Relaxed structures: P6/mmm TaB2(10-12) on Cmcm YGe3(010)

4 cells of TaB2(10-12) on 5 of YGe3(010), with [14-5-3] along [10-2]; the film is strained by +1.1% and −0.7% in the plane and +0.1% along its normal. The learned potential PET-MAD placed the film on the substrate, for up to three pairs of terminations. DFT then relaxed up to 6 Å on each side of the interface, with the rest of the substrate held and the rest of the film rigid, and the same atoms of each slab alone.

The interface (64 B, 60 Ge, 32 Ta and 20 Y atoms), relaxed in r2SCAN+rVV10:
176
Lattice="-7.7725 3.9983 0 -3.8862 -7.9966 0 0 0 44.8" pbc="T T F"
Ge -6.801 -6.01 6.885
Ge -8.717 -3.993 6.905
Ge -4.83 -3.993 6.905
Ge -10.687 -2.011 6.885
Ge -6.801 -2.011 6.885
Ge -2.914 -2.011 6.885
Ge -8.717 0.005 6.905
Ge -4.83 0.005 6.905
Ge -0.944 0.005 6.905
Ge -6.801 1.987 6.885
Y -4.859 -6 9.352
Y -8.745 -2.002 9.352
Y -4.859 -2.002 9.352
Y -0.972 -2.002 9.352
Y -4.859 1.996 9.352
Ge -10.688 -4.002 10.226
Ge -6.801 -4.002 10.226
Ge -2.915 -4.002 10.226
Ge -6.801 -0.004 10.226
Ge -2.915 -0.004 10.226
Ge -8.744 -3.998 11.837
Ge -4.858 -3.998 11.837
Ge -8.744 0 11.837
Ge -4.858 0 11.837
Ge -0.972 0 11.837
Y -6.801 -5.997 12.8
Y -2.915 -5.998 12.8
Y -6.801 -1.999 12.8
Y -2.915 -1.999 12.8
Y -6.801 1.999 12.8
Ge -10.687 -3.998 15.042
Ge -6.801 -3.998 15.042
Ge -2.915 -3.998 15.042
Ge -6.801 0 15.042
Ge -2.915 0 15.042
Ge -4.858 -5.997 15.088
Ge -8.744 -1.999 15.088
Ge -4.858 -1.999 15.088
Ge -0.972 -1.999 15.088
Ge -4.858 1.999 15.088
Ge -10.687 -3.998 17.511
Ge -6.801 -3.998 17.511
Ge -2.915 -3.998 17.511
Ge -6.801 0 17.511
Ge -2.915 0 17.511
Ge -4.858 -5.997 17.557
Ge -8.744 -1.999 17.557
Ge -4.858 -1.999 17.557
Ge -0.972 -1.999 17.557
Ge -4.858 1.999 17.557
Y -8.744 -3.998 19.799
Y -4.858 -3.998 19.799
Y -8.744 0 19.799
Y -4.858 0 19.799
Y -0.972 0 19.799
Ge -6.801 -5.997 20.762
Ge -2.915 -5.998 20.762
Ge -6.801 -1.999 20.762
Ge -2.915 -1.999 20.762
Ge -6.801 1.999 20.762
Ge -4.856 -5.998 22.34
Ge -8.725 -1.966 22.349
Ge -4.863 1.969 22.338
Ge -4.858 -2.023 22.362
Ge -0.989 -2.026 22.352
Y -10.661 -4.006 23.177
Y -2.938 0.008 23.221
Y -6.807 -4.036 23.26
Y -6.805 0.022 23.348
Y -2.909 -4.049 23.382
Ge -8.764 -3.87 25.404
Ge -6.497 -2.042 25.385
Ge -2.968 -1.891 25.403
Ge -0.826 -0.041 25.39
Ge -3.064 -6.065 25.618
Ge -4.886 -0.026 25.644
Ge -6.945 1.908 25.788
Ge -4.966 -4.165 25.869
Ge -6.914 -5.824 26.217
Ge -8.88 0.247 26.21
Ta -10.294 -4.125 27.527
Ta -4.469 -2.125 27.547
Ta -7.36 -3.202 27.563
Ta -1.514 -1.22 27.58
B -5.138 0.042 27.849
B -3.205 -5.967 27.856
B -8.076 -1.002 27.91
B -2.233 0.99 27.931
B -6.393 -1.142 28.337
B -4.442 -7.151 28.361
B -9.289 -2.167 28.36
B -3.448 -0.175 28.371
Ta -5.154 -4.935 28.828
Ta -7.09 1.061 28.848
Ta -2.225 -3.942 28.881
Ta -4.17 2.057 28.885
B -8.816 -3.669 29.305
B -5.899 -2.663 29.304
B -2.983 -1.674 29.314
B -7.837 3.331 29.31
B -4.206 -2.909 29.75
B -6.146 3.095 29.747
B -7.114 -3.9 29.778
B -1.283 -1.904 29.789
Ta -10.761 -2.645 30.28
Ta -7.844 -1.637 30.266
Ta -4.931 -0.643 30.27
Ta -2.011 0.362 30.271
B -6.631 -5.372 30.678
B -3.727 -4.382 30.671
B -8.576 0.624 30.68
B -5.668 1.618 30.674
B -4.949 -5.585 31.166
B -9.806 -0.59 31.166
B -6.891 0.414 31.166
B -3.974 1.412 31.168
Ta -8.594 -4.334 31.629
Ta -5.683 -3.328 31.629
Ta -2.771 -2.335 31.635
Ta -7.624 2.669 31.629
B -4.478 -7.037 32.119
B -9.333 -2.044 32.116
B -6.422 -1.04 32.115
B -3.505 -0.047 32.114
B -10.559 -3.264 32.575
B -7.645 -2.261 32.58
B -4.73 -1.265 32.574
B -1.818 -0.262 32.584
Ta -6.435 -5.985 33.048
Ta -3.52 -4.986 33.048
Ta -8.378 0.012 33.048
Ta -5.463 1.012 33.048
B -10.09 -4.705 33.498
B -7.176 -3.706 33.498
B -4.261 -2.706 33.498
B -1.346 -1.707 33.498
B -8.398 -4.934 33.958
B -5.484 -3.934 33.958
B -2.569 -2.934 33.958
B -7.427 2.063 33.958
Ta -4.271 -7.676 34.459
Ta -9.128 -2.679 34.459
Ta -6.214 -1.679 34.459
Ta -3.299 -0.679 34.459
B -5.008 -5.405 34.892
B -9.866 -0.407 34.892
B -6.951 0.593 34.892
B -4.036 1.592 34.892
B -6.223 -6.659 35.354
B -3.308 -5.659 35.354
B -8.166 -0.661 35.354
B -5.251 0.338 35.354
Ta -6.974 -4.347 35.783
Ta -4.06 -3.347 35.783
Ta -1.145 -2.348 35.783
Ta -6.003 2.65 35.783
B -10.609 -3.115 36.464
B -7.694 -2.116 36.464
B -4.779 -1.116 36.464
B -1.865 -0.116 36.464
B -8.919 -3.325 36.915
B -6.005 -2.325 36.915
B -3.09 -1.326 36.915
B -0.175 -0.326 36.915
Ta -4.821 -5.981 37.139
Ta -9.679 -0.983 37.139
Ta -6.764 0.016 37.139
Ta -3.85 1.016 37.139
B -8.442 -4.825 37.712
B -5.528 -3.825 37.712
B -2.613 -2.826 37.712
B -7.471 2.172 37.712
B -6.74 -5.076 37.966
B -3.825 -4.076 37.966
B -8.683 0.922 37.966
B -5.768 1.921 37.966

The strained slab of P6/mmm TaB2(10-12) alone (64 B and 32 Ta atoms), relaxed in r2SCAN+rVV10:
96
Lattice="-7.7725 3.9983 0 -3.8862 -7.9966 0 0 0 24" pbc="T T F"
Ta -10.272 -4.125 6.836
Ta -7.357 -3.125 6.836
Ta -4.442 -2.126 6.836
Ta -1.528 -1.126 6.836
B -4.49 -7.018 7.138
B -3.236 -5.912 7.15
B -9.348 -2.02 7.139
B -6.434 -1.02 7.138
B -8.095 -0.915 7.15
B -3.519 -0.021 7.139
B -5.18 0.085 7.15
B -2.265 1.085 7.15
Ta -5.176 -4.921 8.082
Ta -2.261 -3.921 8.082
Ta -7.119 1.077 8.082
Ta -4.204 2.076 8.082
B -8.819 -3.65 8.532
B -5.904 -2.651 8.532
B -2.989 -1.651 8.532
B -7.847 3.346 8.532
B -7.127 -3.893 8.992
B -4.212 -2.893 8.992
B -1.297 -1.893 8.992
B -6.155 3.105 8.992
Ta -10.77 -2.636 9.473
Ta -7.855 -1.636 9.473
Ta -4.94 -0.637 9.473
Ta -2.026 0.363 9.473
B -6.646 -5.373 9.902
B -3.731 -4.373 9.902
B -8.589 0.625 9.902
B -5.674 1.624 9.902
B -4.956 -5.593 10.355
B -9.814 -0.595 10.355
B -6.9 0.405 10.355
B -3.985 1.405 10.355
Ta -8.605 -4.328 10.84
Ta -5.69 -3.328 10.84
Ta -2.776 -2.329 10.84
Ta -7.633 2.669 10.84
B -4.483 -7.046 11.306
B -9.341 -2.048 11.306
B -6.426 -1.048 11.306
B -3.512 -0.049 11.306
B -10.569 -3.263 11.778
B -7.655 -2.263 11.778
B -4.74 -1.264 11.778
B -1.825 -0.264 11.778
Ta -6.444 -5.982 12.252
Ta -3.529 -4.982 12.252
Ta -8.387 0.016 12.252
Ta -5.472 1.016 12.252
B -10.099 -4.702 12.703
B -7.184 -3.702 12.703
B -4.27 -2.702 12.703
B -1.355 -1.703 12.703
B -8.407 -4.93 13.162
B -5.492 -3.93 13.162
B -2.578 -2.93 13.162
B -7.436 2.067 13.162
Ta -4.279 -7.672 13.663
Ta -9.137 -2.675 13.663
Ta -6.222 -1.675 13.663
Ta -3.308 -0.675 13.663
B -5.017 -5.401 14.096
B -9.874 -0.403 14.096
B -6.96 0.597 14.096
B -4.045 1.596 14.096
B -6.231 -6.655 14.559
B -3.317 -5.655 14.559
B -8.175 -0.658 14.559
B -5.26 0.342 14.559
Ta -6.983 -4.343 14.988
Ta -4.068 -3.343 14.988
Ta -1.154 -2.344 14.988
Ta -6.012 2.654 14.988
B -10.617 -3.111 15.668
B -7.703 -2.112 15.668
B -4.788 -1.112 15.668
B -1.873 -0.112 15.668
B -8.928 -3.321 16.119
B -6.014 -2.322 16.119
B -3.099 -1.322 16.119
B -0.184 -0.322 16.119
Ta -4.83 -5.977 16.344
Ta -9.688 -0.979 16.344
Ta -6.773 0.02 16.344
Ta -3.859 1.02 16.344
B -8.451 -4.821 16.916
B -5.537 -3.821 16.916
B -2.622 -2.822 16.916
B -7.48 2.176 16.916
B -6.748 -5.072 17.171
B -3.834 -4.072 17.171
B -8.691 0.926 17.171
B -5.777 1.925 17.171

The interface (64 B, 60 Ge, 32 Ta and 20 Y atoms), relaxed in r2SCAN+rVV10:
176
Lattice="-7.7725 3.9983 0 -3.8862 -7.9966 0 0 0 44.8" pbc="T T F"
Y -8.746 -3.995 6.99
Y -4.86 -3.995 6.99
Y -8.746 0.003 6.99
Y -4.86 0.003 6.99
Y -0.974 0.003 6.99
Ge -6.802 -5.997 7.507
Ge -2.916 -5.997 7.507
Ge -6.802 -1.998 7.507
Ge -2.916 -1.998 7.507
Ge -6.802 2 7.507
Ge -4.857 -5.997 9.223
Ge -8.743 -1.999 9.223
Ge -4.857 -1.999 9.223
Ge -8.743 1.999 9.223
Ge -4.857 1.999 9.223
Y -10.686 -4 10.208
Y -6.8 -4 10.208
Y -2.914 -4 10.208
Y -6.8 -0.002 10.208
Y -2.914 -0.002 10.208
Ge -6.801 -5.997 12.425
Ge -2.915 -5.998 12.425
Ge -6.801 -1.999 12.425
Ge -2.915 -1.999 12.425
Ge -6.801 1.999 12.425
Ge -8.744 -3.998 12.47
Ge -4.858 -3.998 12.47
Ge -8.744 0 12.47
Ge -4.858 0 12.47
Ge -0.972 0 12.47
Ge -6.801 -5.997 14.893
Ge -2.915 -5.998 14.893
Ge -8.744 -3.998 14.939
Ge -4.858 -3.998 14.939
Ge -6.801 -1.999 14.893
Ge -2.915 -1.999 14.893
Ge -8.744 0 14.939
Ge -4.858 0 14.939
Ge -0.972 0 14.939
Ge -6.801 1.999 14.893
Y -4.858 -5.997 17.181
Y -8.744 -1.999 17.181
Y -4.858 -1.999 17.181
Y -0.972 -1.999 17.181
Y -4.858 1.999 17.181
Ge -10.687 -3.998 18.144
Ge -6.801 -3.998 18.144
Ge -2.915 -3.998 18.144
Ge -6.801 0 18.144
Ge -2.915 0 18.144
Ge -8.744 -3.998 19.741
Ge -4.858 -3.998 19.741
Ge -8.744 0 19.741
Ge -4.858 0 19.741
Ge -0.972 0 19.741
Y -6.801 -5.997 20.705
Y -2.915 -5.998 20.705
Y -6.801 -1.999 20.705
Y -2.915 -1.999 20.705
Y -6.801 1.999 20.705
Ge -10.672 -4.009 22.864
Ge -8.731 -2.076 22.906
Ge -4.856 -2.086 22.877
Ge -6.816 0.029 22.927
Ge -2.921 -0.001 22.865
Ge -4.845 -5.94 22.954
Ge -6.858 -4.028 23.08
Ge -2.936 -3.995 23.071
Ge -1.033 -2.03 23.081
Ge -4.903 2.044 23.143
Ge -10.636 -3.814 25.229
Ge -4.79 -1.803 25.226
Ge -8.697 -1.739 25.316
Ge -2.898 0.293 25.293
Ge -4.87 -5.946 25.495
Ge -6.836 0.071 25.487
Ge -6.739 -4.134 25.609
Ge -8.701 1.888 25.597
Ge -2.898 -3.931 25.89
Ge -4.861 2.074 25.868
Ta -9.068 -3.385 27.329
Ta -6.22 -2.226 27.335
Ta -3.235 -1.378 27.324
Ta -0.392 -0.233 27.347
B -4.944 -6.1 27.8
B -9.808 -1.142 27.768
B -6.892 -0.103 27.81
B -3.98 0.863 27.765
B -3.243 -6.307 28.211
B -8.138 -1.296 28.209
B -5.186 -0.308 28.203
B -2.31 0.706 28.202
Ta -6.883 -5.088 28.746
Ta -3.961 -4.088 28.717
Ta -8.829 0.908 28.743
Ta -5.906 1.907 28.72
B -10.543 -3.815 29.127
B -7.638 -2.815 29.136
B -4.713 -1.812 29.123
B -1.809 -0.812 29.136
B -8.852 -4.043 29.605
B -5.938 -3.037 29.578
B -3.024 -2.04 29.603
B -7.884 2.958 29.581
Ta -4.719 -6.798 30.132
Ta -9.581 -1.796 30.137
Ta -6.662 -0.798 30.134
Ta -3.752 0.205 30.138
B -8.376 -5.519 30.528
B -5.46 -4.516 30.525
B -2.546 -3.522 30.526
B -7.403 1.481 30.525
B -6.686 -5.729 31.007
B -3.769 -4.728 31.003
B -8.63 0.267 31.004
B -5.713 1.269 31.004
Ta -10.335 -4.479 31.471
Ta -7.413 -3.475 31.469
Ta -4.504 -2.48 31.469
Ta -1.584 -1.477 31.469
B -3.3 -6.193 31.962
B -8.155 -1.192 31.965
B -5.242 -0.195 31.961
B -2.325 0.807 31.965
B -4.524 -7.411 32.424
B -9.383 -2.411 32.421
B -6.466 -1.413 32.424
B -3.553 -0.412 32.422
Ta -5.257 -5.134 32.887
Ta -2.342 -4.134 32.887
Ta -7.2 0.864 32.887
Ta -4.285 1.863 32.887
B -8.913 -3.854 33.338
B -5.998 -2.854 33.338
B -3.083 -1.855 33.338
B -7.941 3.143 33.338
B -7.221 -4.082 33.797
B -4.306 -3.082 33.797
B -1.391 -2.083 33.797
B -6.249 2.915 33.797
Ta -10.865 -2.826 34.298
Ta -7.951 -1.827 34.298
Ta -5.036 -0.827 34.298
Ta -2.121 0.172 34.298
B -6.745 -5.553 34.731
B -3.83 -4.553 34.731
B -8.688 0.444 34.731
B -5.773 1.444 34.731
B -5.045 -5.807 35.194
B -9.903 -0.809 35.194
B -6.988 0.19 35.194
B -4.073 1.19 35.194
Ta -8.711 -4.495 35.623
Ta -5.797 -3.495 35.623
Ta -2.882 -2.496 35.623
Ta -7.74 2.502 35.623
B -4.573 -7.261 36.303
B -9.431 -2.264 36.303
B -6.516 -1.264 36.303
B -3.602 -0.264 36.303
B -10.656 -3.473 36.754
B -7.742 -2.474 36.754
B -4.827 -1.474 36.754
B -1.912 -0.474 36.754
Ta -6.558 -6.129 36.978
Ta -3.644 -5.13 36.978
Ta -8.501 -0.132 36.978
Ta -5.587 0.868 36.978
B -7.265 -3.973 37.551
B -4.35 -2.974 37.551
B -1.435 -1.974 37.551
B -6.293 3.024 37.551
B -8.476 -5.224 37.806
B -5.562 -4.224 37.806
B -2.647 -3.224 37.806
B -7.505 1.773 37.806

The interface (64 B, 60 Ge, 32 Ta and 20 Y atoms), relaxed in r2SCAN+rVV10:
176
Lattice="-7.7725 3.9983 0 -3.8862 -7.9966 0 0 0 44.8" pbc="T T F"
Ge -6.805 -5.998 6.785
Ge -2.919 -5.998 6.785
Ge -8.743 -3.998 6.815
Ge -4.857 -3.998 6.815
Ge -6.805 -2 6.785
Ge -2.919 -2 6.785
Ge -8.743 0 6.815
Ge -4.857 0 6.815
Ge -0.97 0 6.815
Ge -6.805 1.999 6.785
Ge -6.797 -5.99 9.272
Ge -2.911 -5.99 9.272
Ge -8.754 -4 9.318
Ge -4.867 -4 9.318
Ge -6.797 -1.992 9.272
Ge -2.911 -1.992 9.272
Ge -8.754 -0.002 9.318
Ge -4.867 -0.002 9.318
Ge -0.981 -0.002 9.318
Ge -6.797 2.006 9.272
Y -4.858 -5.997 11.581
Y -8.744 -1.999 11.581
Y -4.858 -1.999 11.581
Y -0.972 -1.999 11.581
Y -4.858 1.999 11.581
Ge -10.687 -3.998 12.544
Ge -6.801 -3.998 12.544
Ge -2.915 -3.998 12.544
Ge -6.801 0 12.544
Ge -2.915 0 12.544
Ge -8.744 -3.998 14.141
Ge -4.858 -3.998 14.141
Ge -8.744 0 14.141
Ge -4.858 0 14.141
Ge -0.972 0 14.141
Y -6.801 -5.997 15.104
Y -2.915 -5.998 15.104
Y -6.801 -1.999 15.104
Y -2.915 -1.999 15.104
Y -6.801 1.999 15.104
Ge -10.687 -3.998 17.347
Ge -6.801 -3.998 17.347
Ge -2.915 -3.998 17.347
Ge -6.801 0 17.347
Ge -2.915 0 17.347
Ge -4.858 -5.997 17.392
Ge -8.744 -1.999 17.392
Ge -4.858 -1.999 17.392
Ge -0.972 -1.999 17.392
Ge -4.858 1.999 17.392
Ge -10.687 -3.998 19.816
Ge -6.801 -3.998 19.816
Ge -2.915 -3.998 19.816
Ge -6.801 0 19.816
Ge -2.915 0 19.816
Ge -4.858 -5.997 19.861
Ge -8.744 -1.999 19.861
Ge -4.858 -1.999 19.861
Ge -0.972 -1.999 19.861
Ge -4.858 1.999 19.861
Y -4.88 -4.013 22.046
Y -8.791 -4.059 22.135
Y -8.723 0.036 22.059
Y -0.936 -0.018 22.086
Y -4.844 0.075 22.105
Ge -6.827 -1.979 22.84
Ge -2.874 -1.918 22.883
Ge -2.999 -6.053 23.063
Ge -6.735 -5.999 23.241
Ge -6.835 1.971 23.462
Ge -4.801 -1.959 24.346
Ge -8.747 -1.941 24.475
Ge -4.741 1.945 24.917
Ge -4.888 -5.992 24.963
Y -2.957 -3.903 24.986
Y -6.819 -3.786 25.463
Y -6.65 -0.296 25.497
Ge -8.457 1.903 25.511
Y -2.825 -0.155 25.71
Y -10.494 -3.852 25.817
Ta -7.959 -5.764 27.622
Ta -4.867 -4.855 27.584
Ta -1.902 -3.684 27.696
Ta -6.918 1.369 27.791
B -8.578 -3.532 27.942
B -5.66 -2.589 27.901
B -2.754 -1.551 28.049
B -7.632 3.507 28.125
B -3.978 -2.749 28.157
B -9.828 -4.648 28.34
B -6.879 -3.764 28.254
B -1.097 -1.65 28.365
Ta -7.569 -1.53 28.938
Ta -4.705 -0.554 28.94
Ta -10.489 -2.508 29.006
Ta -1.801 0.471 29.013
B -6.395 -5.256 29.324
B -3.472 -4.246 29.368
B -5.415 1.754 29.447
B -8.332 0.756 29.467
B -4.699 -5.478 29.836
B -3.738 1.523 29.847
B -9.549 -0.479 29.866
B -6.638 0.521 29.895
Ta -8.338 -4.211 30.317
Ta -5.438 -3.229 30.293
Ta -2.531 -2.22 30.346
Ta -7.373 2.797 30.379
B -4.225 -6.934 30.795
B -9.068 -1.947 30.785
B -6.167 -0.961 30.779
B -3.266 0.049 30.787
B -7.386 -2.165 31.241
B -4.484 -1.172 31.239
B -10.304 -3.154 31.262
B -1.573 -0.158 31.259
Ta -6.188 -5.898 31.72
Ta -3.269 -4.898 31.728
Ta -8.122 0.09 31.739
Ta -5.208 1.091 31.738
B -9.831 -4.616 32.199
B -6.914 -3.624 32.177
B -4.011 -2.625 32.188
B -1.098 -1.621 32.203
B -8.144 -4.837 32.657
B -5.232 -3.839 32.651
B -2.322 -2.838 32.664
B -7.177 2.163 32.672
Ta -4.022 -7.557 33.138
Ta -8.88 -2.559 33.138
Ta -5.965 -1.559 33.138
Ta -3.05 -0.56 33.138
B -4.763 -5.277 33.588
B -9.621 -0.279 33.588
B -6.706 0.72 33.588
B -3.791 1.72 33.588
B -5.986 -6.505 34.047
B -3.071 -5.505 34.047
B -7.929 -0.507 34.047
B -5.014 0.492 34.047
Ta -6.716 -4.25 34.549
Ta -3.801 -3.25 34.549
Ta -8.659 1.748 34.549
Ta -5.744 2.747 34.549
B -10.368 -2.978 34.981
B -7.453 -1.978 34.981
B -4.538 -0.979 34.981
B -1.624 0.021 34.981
B -8.668 -3.232 35.444
B -5.753 -2.233 35.444
B -2.839 -1.233 35.444
B -7.696 3.765 35.444
Ta -4.562 -5.918 35.873
Ta -9.42 -0.92 35.873
Ta -6.505 0.079 35.873
Ta -3.59 1.079 35.873
B -8.196 -4.686 36.553
B -5.281 -3.687 36.553
B -2.367 -2.687 36.553
B -7.225 2.311 36.553
B -6.507 -4.896 37.005
B -3.592 -3.897 37.005
B -8.45 1.101 37.005
B -5.535 2.101 37.005
Ta -10.181 -3.554 37.229
Ta -7.267 -2.555 37.229
Ta -4.352 -1.555 37.229
Ta -1.437 -0.555 37.229
B -6.03 -6.396 37.801
B -3.115 -5.396 37.801
B -7.973 -0.399 37.801
B -5.058 0.601 37.801
B -4.327 -6.647 38.056
B -9.185 -1.649 38.056
B -6.27 -0.65 38.056
B -3.355 0.35 38.056
